Relaxed surfaces of TlAs4O6I (P6/mmm)

Miller indices refer to the conventional cell with roughly a = 5.4 Å, c = 9.8 Å. A slab's termination, or an adsorbate's site, needn't be the most stable one. Unless it was free, the lattice is the bulk crystal's, which may come from another functional.

A (0001) slab (16 As, 4 I, 24 O and 4 Tl atoms), relaxed in r2SCAN+rVV10:
48
Lattice="5.2923 0 0 0 9.1666 0 0 0 32.6366" pbc="T T F"
I 0 0 7.545
As 2.646 1.531 9.075
As 0 3.054 9.15
As 0 6.113 9.15
As 2.646 7.636 9.075
O 2.646 0 10.032
O 1.34 2.315 10.087
O 3.953 2.315 10.087
O 0 4.583 10.13
O 1.34 6.851 10.087
O 3.953 6.851 10.087
Tl 0 0 11.676
Tl 2.646 4.583 11.822
O 2.646 0 13.392
O 1.323 2.293 13.405
O 3.97 2.293 13.405
O 0 4.583 13.418
O 1.323 6.874 13.405
O 3.97 6.874 13.405
As 2.646 1.523 14.37
As 0 3.05 14.382
As 0 6.116 14.382
As 2.646 7.644 14.37
I 0 0 16.329
I 2.646 4.583 16.308
As 2.646 1.533 18.255
As 0 3.061 18.267
As 0 6.106 18.267
As 2.646 7.634 18.255
O 2.646 0 19.219
O 1.324 2.291 19.232
O 3.969 2.291 19.232
O 0 4.583 19.245
O 1.324 6.876 19.232
O 3.969 6.876 19.232
Tl 0 0 20.814
Tl 2.646 4.583 20.96
O 2.646 0 22.506
O 1.306 2.268 22.55
O 3.986 2.268 22.55
O 1.306 6.899 22.55
O 3.986 6.899 22.55
O 0 4.583 22.604
As 2.646 1.53 23.487
As 2.646 7.637 23.487
As 0 3.053 23.562
As 0 6.114 23.562
I 2.646 4.583 25.092

A (0001) slab (24 As, 6 I, 36 O and 6 Tl atoms), relaxed in r2SCAN+rVV10 with the first 26 atoms held:
72
Lattice="5.2923 0 0 0 9.1666 0 0 0 41.7549" pbc="T T F"
I 0 0 16.318
I 2.646 4.583 16.318
As 2.646 1.528 18.258
As 0 3.056 18.258
As 0 6.111 18.258
As 2.646 7.639 18.258
O 2.646 0 19.228
O 1.323 2.292 19.228
O 3.969 2.292 19.228
O 0 4.583 19.228
O 1.323 6.875 19.228
O 3.969 6.875 19.228
Tl 0 0 20.877
Tl 2.646 4.583 20.877
O 2.646 0 22.527
O 1.323 2.292 22.527
O 3.969 2.292 22.527
O 0 4.583 22.527
O 1.323 6.875 22.527
O 3.969 6.875 22.527
As 2.646 1.528 23.497
As 0 3.056 23.497
As 0 6.111 23.497
As 2.646 7.639 23.497
I 0 0 25.437
I 2.646 4.583 25.437
I 0 0 7.545
As 2.646 1.531 9.075
As 0 3.054 9.15
As 0 6.113 9.15
As 2.646 7.636 9.075
O 2.646 0 10.032
O 1.34 2.315 10.087
O 3.953 2.315 10.087
O 0 4.583 10.13
O 1.34 6.851 10.087
O 3.953 6.851 10.087
Tl 0 0 11.676
Tl 2.646 4.583 11.822
O 2.646 0 13.392
O 1.323 2.293 13.405
O 3.97 2.293 13.405
O 0 4.583 13.418
O 1.323 6.874 13.405
O 3.97 6.874 13.405
As 2.646 1.523 14.37
As 0 3.05 14.382
As 0 6.116 14.382
As 2.646 7.644 14.37
As 2.646 1.533 27.373
As 0 3.061 27.385
As 0 6.106 27.385
As 2.646 7.634 27.373
O 2.646 0 28.337
O 1.324 2.291 28.35
O 3.969 2.291 28.35
O 0 4.583 28.363
O 1.324 6.876 28.35
O 3.969 6.876 28.35
Tl 0 0 29.933
Tl 2.646 4.583 30.079
O 2.646 0 31.625
O 1.306 2.268 31.668
O 3.986 2.268 31.668
O 0 4.583 31.723
O 1.306 6.899 31.668
O 3.986 6.899 31.668
As 2.646 1.53 32.605
As 2.646 7.637 32.605
As 0 3.053 32.68
As 0 6.114 32.68
I 2.646 4.583 34.21
